Relaxed surfaces of CsTlTe2 (I4/mcm)

Miller indices refer to the conventional cell with roughly a = 9.1 Å, c = 7.7 Å. A slab's termination, or an adsorbate's site, needn't be the most stable one. Unless it was free, the lattice is the bulk crystal's, which may come from another functional.

A (110) slab (4 Cs, 8 Te and 4 Tl atoms), relaxed in r2SCAN+rVV10:
16
Lattice="7.4758 0 0 -3.5828 6.5614 0 0 0 29.2386" pbc="T T F"
Cs 0.973 1.64 8.388
Te 4.711 1.64 9.242
Tl 5.679 3.283 11.431
Te 1.054 3.818 11.388
Te -2.69 6.025 11.388
Tl 0.16 6.559 11.431
Te 4.711 1.64 13.606
Cs 0.973 1.64 14.614
Cs 2.92 4.921 14.624
Te -0.818 4.921 15.633
Tl 3.733 0.003 17.808
Tl -1.786 3.278 17.808
Te 6.583 0.537 17.85
Te 2.839 2.744 17.85
Te -0.818 4.921 19.996
Cs 2.92 4.921 20.851

A (411) slab (10 Cs, 20 Te and 10 Tl atoms), relaxed in r2SCAN+rVV10:
40
Lattice="11.8693 0 0 -3.8735 12.5419 0 0 0 27.0118" pbc="T T F"
Te 10.707 0.132 8.24
Te -0.304 11.804 8.514
Cs 4.373 3.278 8.603
Tl 10.309 2.605 9.535
Cs 7.017 0.307 9.775
Tl 1.258 0.257 9.852
Te 8.027 4 9.983
Te -0.062 7.24 10.226
Te 1.105 3.119 10.396
Te 4.678 6.377 10.739
Tl -0.194 10.048 10.812
Cs 5.723 10.094 10.908
Cs 8.229 7.326 11.897
Tl 2.219 7.355 11.935
Te -2.606 11.03 12.146
Te 4.697 1.856 12.369
Te 2.213 10.234 12.448
Te 9.552 0.932 12.705
Cs -1.227 4.691 12.987
Tl 4.742 4.669 13.074
Tl 7.127 1.923 13.938
Cs 1.227 1.9 14.025
Te 2.317 5.659 14.307
Te 7.173 4.735 14.643
Te 5.783 8.9 14.564
Te -1.268 8.104 14.866
Cs -0.233 11.808 15.114
Tl 5.777 11.778 15.077
Cs 2.273 9.04 16.104
Tl 8.19 9.085 16.2
Te 7.192 0.215 16.273
Te 10.764 3.473 16.615
Te 8.058 11.894 16.785
Te 3.843 2.592 17.029
Tl -1.258 6.335 17.16
Cs 4.853 6.284 17.237
Tl 1.56 3.987 17.477
Cs 7.496 3.314 18.409
Te 8.3 7.329 18.497
Te 1.163 6.46 18.771

A (211) slab (6 Cs, 12 Te and 6 Tl atoms), relaxed in r2SCAN+rVV10:
24
Lattice="7.4758 0 0 -1.6362 11.756 0 0 0 25.351" pbc="T T F"
Cs 3.084 7.92 8.032
Te 0.842 1.224 8.47
Tl 3.509 2.009 8.968
Te 4.66 4.467 9.03
Te -0.786 8.185 9.124
Te 2.99 11.253 9.734
Cs 0.921 4.935 9.953
Tl 0.133 10.752 10.038
Cs 6.495 2.177 11.765
Tl 5.719 8 11.865
Te 2.848 7.617 11.989
Te 2.754 2.714 12.579
Te -0.807 10.581 12.772
Te 6.574 5.679 13.362
Tl 3.703 5.295 13.486
Cs 2.928 11.118 13.586
Tl 1.814 2.543 15.314
Cs 1.025 8.36 15.398
Te 6.432 2.042 15.617
Te 2.733 5.11 16.227
Te 4.763 8.828 16.321
Tl -1.562 11.286 16.383
Te 2.741 0.315 16.881
Cs 6.339 5.375 17.319

A (213) slab (10 Cs, 20 Te and 10 Tl atoms), relaxed in r2SCAN+rVV10 with the first 16 atoms held:
40
Lattice="7.4758 0 0 -1.9465 19.5649 0 0 0 27.2007" pbc="T T F"
Tl 0.155 8.407 11.983
Cs 2.92 18.19 11.983
Te -0.818 19.207 12.156
Te 3.006 8.319 12.502
Te 4.78 14.834 12.542
Te 1.128 3.946 12.888
Cs 4.866 4.963 13.061
Tl 0.155 14.745 13.061
Tl 2.102 1.519 14.139
Cs 4.866 11.301 14.139
Te 1.128 12.319 14.312
Te 4.952 1.431 14.658
Te -0.749 7.945 14.698
Te 1.128 16.622 15.044
Tl 2.102 7.857 15.217
Cs 4.866 17.64 15.217
Cs 0.909 18.564 8.42
Te 6.112 1.79 8.607
Te 4.673 18.491 8.632
Cs 2.791 5.713 9.572
Tl 4.903 8.947 9.629
Tl 5.662 15.869 9.872
Te 6.671 6.472 10.084
Te 3.982 2.155 10.316
Te 1.12 15.273 10.399
Cs 2.917 12.02 10.66
Tl 0.372 2.079 10.931
Te -0.65 10.944 10.982
Te 2.907 5.32 16.219
Tl 1.884 14.185 16.27
Cs 6.816 4.245 16.541
Te 1.137 0.991 16.801
Te 5.75 14.109 16.884
Te 3.061 9.792 17.116
Tl 4.07 0.395 17.329
Tl 4.829 7.318 17.572
Cs -0.534 10.552 17.629
Te 3.621 14.474 18.594
Te 3.114 17.338 18.569
Cs -0.599 17.266 18.781

A (100) slab (6 Cs, 12 Te and 6 Tl atoms), relaxed in r2SCAN+rVV10:
24
Lattice="7.6294 0 0 0 9.0924 0 0 0 28.5593" pbc="T T F"
Te 3.815 3.068 8.225
Te 0 6.025 8.225
Cs 1.907 0 9.732
Cs 5.722 0 9.732
Tl 1.907 4.546 9.776
Tl 5.722 4.546 9.776
Te 0 2.954 11.305
Te 3.815 6.139 11.305
Te 3.815 1.534 12.722
Te 0 7.558 12.722
Tl 1.907 0 14.28
Tl 5.722 0 14.28
Cs 1.907 4.546 14.28
Cs 5.722 4.546 14.28
Te 0 1.534 15.837
Te 3.815 7.558 15.837
Te 3.815 2.954 17.255
Te 0 6.139 17.255
Cs 1.907 0 18.827
Cs 5.722 0 18.827
Tl 1.907 4.546 18.783
Tl 5.722 4.546 18.783
Te 0 3.068 20.334
Te 3.815 6.025 20.334

A (512) slab (14 Cs, 28 Te and 14 Tl atoms), relaxed in r2SCAN+rVV10:
56
Lattice="13.1264 0 0 -0.1767 14.8728 0 0 0 27.7476" pbc="T T F"
Cs 4.344 13.602 8.002
Te 5.909 9.668 8.198
Te 11.452 14.312 8.762
Te 1.444 11.651 9.33
Tl 3.504 9.932 9.642
Tl 9.73 1.297 9.745
Cs 1.281 5.185 9.688
Te 7.016 1.219 9.77
Cs 8.033 12.443 9.772
Te 2.771 1.488 9.864
Te 8.371 5.927 10.285
Tl 6.629 8.172 10.595
Tl 0.088 0.875 10.704
Te 11.476 3.211 10.93
Cs 5.023 4.131 11.364
Te 3.842 7.763 11.476
Cs 11.457 11.537 11.484
Te 12.626 7.877 11.56
Te 4.822 12.504 11.846
Tl 9.891 7.313 12.281
Tl 3.196 14.868 12.286
Te 8.222 9.705 12.483
Te 9.309 14.384 12.944
Cs 8.271 3.176 13.075
Cs 1.633 10.652 13.151
Te 0.489 14.343 13.159
Te 1.764 4.142 13.545
Tl 6.559 13.879 13.735
Tl 0.092 6.478 14.012
Te 5.064 1.342 14.202
Te 6.163 6.013 14.588
Cs 5.018 9.705 14.597
Cs 11.684 2.308 14.673
Te 10.469 5.972 14.804
Te 11.556 10.652 15.265
Tl 3.456 5.489 15.461
Tl 9.887 13.044 15.467
Te 1.829 7.853 15.902
Te 7.152 12.48 16.188
Cs 8.321 8.82 16.264
Te 2.81 12.593 16.272
Cs 1.805 1.353 16.383
Te 8.479 2.273 16.817
Tl 6.74 4.609 17.043
Tl 0.022 12.185 17.152
Te 11.407 14.429 17.462
Te 4.057 3.996 17.883
Tl 10.225 4.187 18.002
Te 12.939 4.265 17.977
Cs 11.745 7.914 17.976
Cs 5.548 0.298 18.06
Tl 3.147 10.424 18.106
Te 5.207 8.706 18.417
Te 8.326 6.045 18.986
Te 0.743 10.688 19.55
Cs 2.308 6.755 19.745

A (512) slab (14 Cs, 28 Te and 14 Tl atoms), relaxed in r2SCAN+rVV10:
56
Lattice="13.1264 0 0 -0.1767 14.8728 0 0 0 28.2661" pbc="T T F"
Te 11.345 14.387 8.229
Cs 7.674 12.605 9.04
Cs 1.354 5.106 9.112
Te 2.822 1.313 9.208
Te 7.005 1.336 9.302
Tl 9.702 1.394 9.288
Te 8.349 5.925 9.831
Tl 0.132 0.911 10.105
Te 11.532 3.246 10.448
Cs 4.919 4.079 10.845
Te 3.743 7.781 10.838
Tl 6.457 7.78 10.798
Te 12.687 7.892 10.947
Cs 11.402 11.601 10.872
Te 4.868 12.492 11.483
Tl 3.427 0 11.694
Tl 9.968 7.372 11.715
Te 8.227 9.746 11.909
Te 9.229 14.322 12.426
Cs 1.71 10.631 12.528
Te 0.514 14.308 12.537
Cs 8.246 3.166 12.576
Te 1.695 4.104 12.966
Tl 0.102 6.479 13.434
Tl 6.513 13.905 13.375
Te 5.031 1.402 13.665
Cs 11.626 2.245 14.128
Te 6.143 6.002 14.053
Cs 5.003 9.736 14.138
Te 10.485 5.98 14.213
Te 11.598 10.58 14.601
Tl 3.4 5.502 14.832
Tl 9.94 12.949 14.892
Te 1.807 7.877 15.3
Cs 1.792 1.35 15.738
Cs 8.383 8.815 15.69
Te 2.812 12.546 15.729
Te 7.224 12.533 15.84
Te 8.402 2.235 16.357
Tl 6.661 4.609 16.551
Tl 0.075 11.981 16.573
Te 11.584 14.362 16.783
Te 3.942 4.089 17.319
Cs 5.227 0.381 17.394
Te 12.886 4.2 17.428
Cs 11.71 7.902 17.421
Tl 10.172 4.202 17.468
Te 5.097 8.736 17.818
Tl 3.371 11.07 18.161
Te 8.28 6.056 18.435
Tl 6.927 10.587 18.978
Te 9.624 10.645 18.964
Te 0.681 10.668 19.058
Cs 2.148 6.875 19.155
Cs 8.778 14.249 19.226
Te 5.108 12.467 20.037

A (314) slab (14 Cs, 28 Te and 14 Tl atoms), relaxed in r2SCAN+rVV10 with the first 22 atoms held:
56
Lattice="7.4758 0 0 3.5828 26.541 0 0 0 27.506" pbc="T T F"
Te 4.711 17.284 11.908
Te 6.588 21.674 11.879
Cs 2.92 5.013 12.164
Cs 8.449 18.284 12.164
Te 4.78 1.623 12.448
Te 6.658 6.013 12.419
Tl 7.631 1.493 12.958
Tl 5.684 14.763 12.958
Te 6.658 10.243 13.498
Te 8.535 14.633 13.468
Cs 2.92 11.243 13.753
Cs 8.449 24.513 13.753
Te 10.31 21.123 14.038
Te 4.711 25.513 14.008
Tl 7.631 7.723 14.548
Tl 5.684 20.993 14.548
Te 1.128 3.202 15.087
Te 3.006 7.592 15.058
Cs 4.866 4.202 15.342
Cs 2.92 17.473 15.342
Te 4.78 14.082 15.627
Te 6.658 18.472 15.598
Cs 0.908 5.666 8.639
Te 4.672 5.572 8.835
Cs 6.419 19.072 8.774
Te 4.176 8.41 9.043
Te 8.376 15.79 8.98
Tl 8.475 22.468 9.088
Te 2.816 20 9.344
Tl 5.666 2.833 9.848
Cs 8.196 12.255 10.243
Tl 3.195 15.488 10.337
Cs 6.503 25.494 10.322
Te 1.135 2.223 10.357
Te 10.397 24.429 10.565
Te 2.063 8.657 10.788
Te 4.579 13.059 10.851
Tl 3.715 21.814 11.337
Tl 5.932 8.537 11.379
Tl 1.854 0.678 16.127
Tl 7.654 13.942 16.169
Te 5.723 0.558 16.718
Te 6.79 22.698 16.655
Te 8.447 11.328 16.941
Te 6.651 6.992 17.149
Cs 4.866 10.263 17.184
Tl 8.174 20.269 17.169
Cs 3.173 23.502 17.263
Tl 2.12 6.382 17.658
Te 8.552 15.756 18.162
Tl 2.893 13.289 18.418
Te 3.61 0.805 18.463
Te 2.993 19.967 18.526
Te 3.114 3.643 18.671
Cs 4.95 16.685 18.732
Cs 6.879 3.549 18.867

A (312) slab (10 Cs, 20 Te and 10 Tl atoms), relaxed in r2SCAN+rVV10:
40
Lattice="7.4758 0 0 0.3103 18.3726 0 0 0 27.8605" pbc="T T F"
Te 0.848 1.814 8.585
Te 4.637 5.077 8.636
Tl 3.522 2.644 8.926
Cs 0.963 5.93 8.973
Cs 5.026 15.116 9.113
Te 4.623 0.317 10.161
Te 1.157 15.581 10.15
Tl 2.071 18.285 10.539
Te 6.64 11.925 10.732
Te 2.8 8.727 10.91
Tl 5.506 9.511 11.209
Cs 6.506 3.415 11.602
Cs 2.89 12.579 11.618
Te 2.706 4.068 12.339
Te 6.607 7.166 12.383
Tl 3.734 6.718 12.784
Tl 7.671 15.938 12.877
Te 4.8 15.582 13.066
Te 0.817 0.28 13.261
Cs 4.559 0.953 13.918
Cs 0.97 10.203 13.942
Te 4.712 10.876 14.6
Te 1.04 13.947 14.795
Tl 5.644 13.591 14.984
Tl 1.795 4.438 15.077
Te 6.398 3.99 15.478
Te 2.823 7.088 15.522
Cs 2.95 16.949 16.243
Cs 6.499 7.741 16.259
Tl 7.499 1.644 16.652
Te 2.73 2.429 16.951
Te 6.675 17.603 17.128
Tl 3.769 11.244 17.322
Te 0.906 10.839 17.7
Te 4.682 13.947 17.71
Cs 0.813 14.413 18.748
Cs 4.566 5.226 18.888
Tl 2.007 8.512 18.935
Te 0.892 6.079 19.225
Te 4.681 9.342 19.275

A (314) slab (14 Cs, 28 Te and 14 Tl atoms), relaxed in r2SCAN+rVV10 with the first 20 atoms held:
56
Lattice="7.4758 0 0 3.5828 26.541 0 0 0 26.9958" pbc="T T F"
Cs 2.92 11.243 11.653
Cs 8.449 24.513 11.653
Te 10.31 21.123 11.938
Te 4.711 25.513 11.908
Tl 7.631 7.723 12.448
Tl 5.684 20.993 12.448
Te 1.128 3.202 12.988
Te 3.006 7.592 12.958
Cs 4.866 4.202 13.243
Cs 2.92 17.473 13.243
Te 4.78 14.082 13.527
Te 6.658 18.472 13.498
Tl 2.102 0.682 14.038
Tl 7.631 13.952 14.038
Te 4.952 0.552 14.548
Te 6.658 22.703 14.577
Cs 4.866 10.432 14.832
Cs 10.396 23.702 14.832
Te 6.727 7.042 15.117
Te 8.604 11.432 15.087
Te 4.06 10.303 7.884
Cs 6.689 25.302 8.046
Cs 8.001 12.292 8.201
Te 10.452 24.671 8.309
Te 4.359 13.243 8.631
Te 6.138 2.088 8.669
Te 4.466 16.392 9.033
Tl 5.49 8.8 9.68
Tl 3.855 22.475 9.656
Cs 2.685 5.223 9.809
Cs 8.07 18.169 9.795
Te 6.61 21.704 9.761
Te 6.48 6.214 10.2
Te 4.008 1.697 10.38
Tl 0.412 1.48 10.816
Tl 5.652 14.833 10.974
Te 8.484 14.577 11.315
Te 6.807 10.401 11.591
Tl 2.12 6.916 15.702
Tl 7.728 20.151 15.676
Te 3.07 20.144 15.923
Te 8.599 15.688 16.111
Te 2.999 4.351 16.502
Tl 2.631 13.346 16.592
Cs 6.88 3.24 16.724
Cs 4.918 16.785 16.731
Te 4.784 26.483 16.676
Tl 7.506 25.63 16.774
Te 5.097 13.087 17.631
Te 3.014 8.757 17.658
Tl 4.905 6.334 17.936
Cs 6.889 9.767 18.256
Te 6.75 19.527 18.255
Cs 5.086 22.827 18.274
Te 8.772 23.928 18.484
Tl 9.434 20.777 18.858

A (413) slab (14 Cs, 28 Te and 14 Tl atoms), relaxed in r2SCAN+rVV10:
56
Lattice="7.4758 0 0 2.2569 25.3199 0 0 0 27.2096" pbc="T T F"
Cs 7.058 22.391 7.903
Te 6.58 12.282 8.404
Te 4.717 0.774 8.51
Cs 2.908 13.167 8.642
Te 2.793 9.035 8.658
Tl 5.468 9.885 8.931
Te 3.161 22.991 8.872
Tl 2.357 0.014 9.54
Cs 6.606 4.012 9.512
Te 8.578 19.327 9.809
Te 4.737 16.157 10.301
Te 6.567 7.676 10.362
Tl 7.436 16.977 10.535
Te 2.777 4.583 10.645
Cs 4.824 20.061 10.605
Tl 3.701 7.303 10.765
Cs 0.981 10.918 11.504
Tl 9.533 23.57 11.529
Te 0.814 0.993 11.698
Te 6.689 23.219 11.791
Te 8.553 14.751 11.908
Te 4.658 11.65 12.166
Cs 4.628 1.751 12.355
Tl 5.68 14.332 12.357
Cs 2.908 17.941 13.175
Tl 1.859 5.211 13.304
Te 2.777 7.951 13.456
Te 6.471 4.828 13.595
Te 2.951 21.786 13.614
Te 6.645 18.663 13.754
Tl 7.563 21.403 13.905
Cs 6.514 8.673 14.034
Tl 3.743 12.282 14.852
Cs 4.795 24.862 14.854
Te 4.764 14.964 15.044
Te 8.345 11.862 15.302
Te 2.733 3.394 15.418
Te 6.352 0.301 15.512
Tl 7.365 3.044 15.681
Cs 8.441 15.696 15.705
Tl 5.722 19.31 16.444
Cs 4.599 6.553 16.605
Te 6.646 22.031 16.564
Tl 1.986 9.637 16.674
Te 2.855 18.938 16.847
Te 4.685 10.457 16.908
Te 0.845 7.287 17.401
Tl 4.808 1.279 17.67
Cs 2.816 22.602 17.698
Te 6.261 3.623 18.338
Tl 3.954 16.728 18.279
Cs 6.514 13.447 18.568
Te 6.63 17.579 18.552
Te 2.448 0.52 18.699
Te 2.842 14.332 18.806
Cs 2.364 4.222 19.307
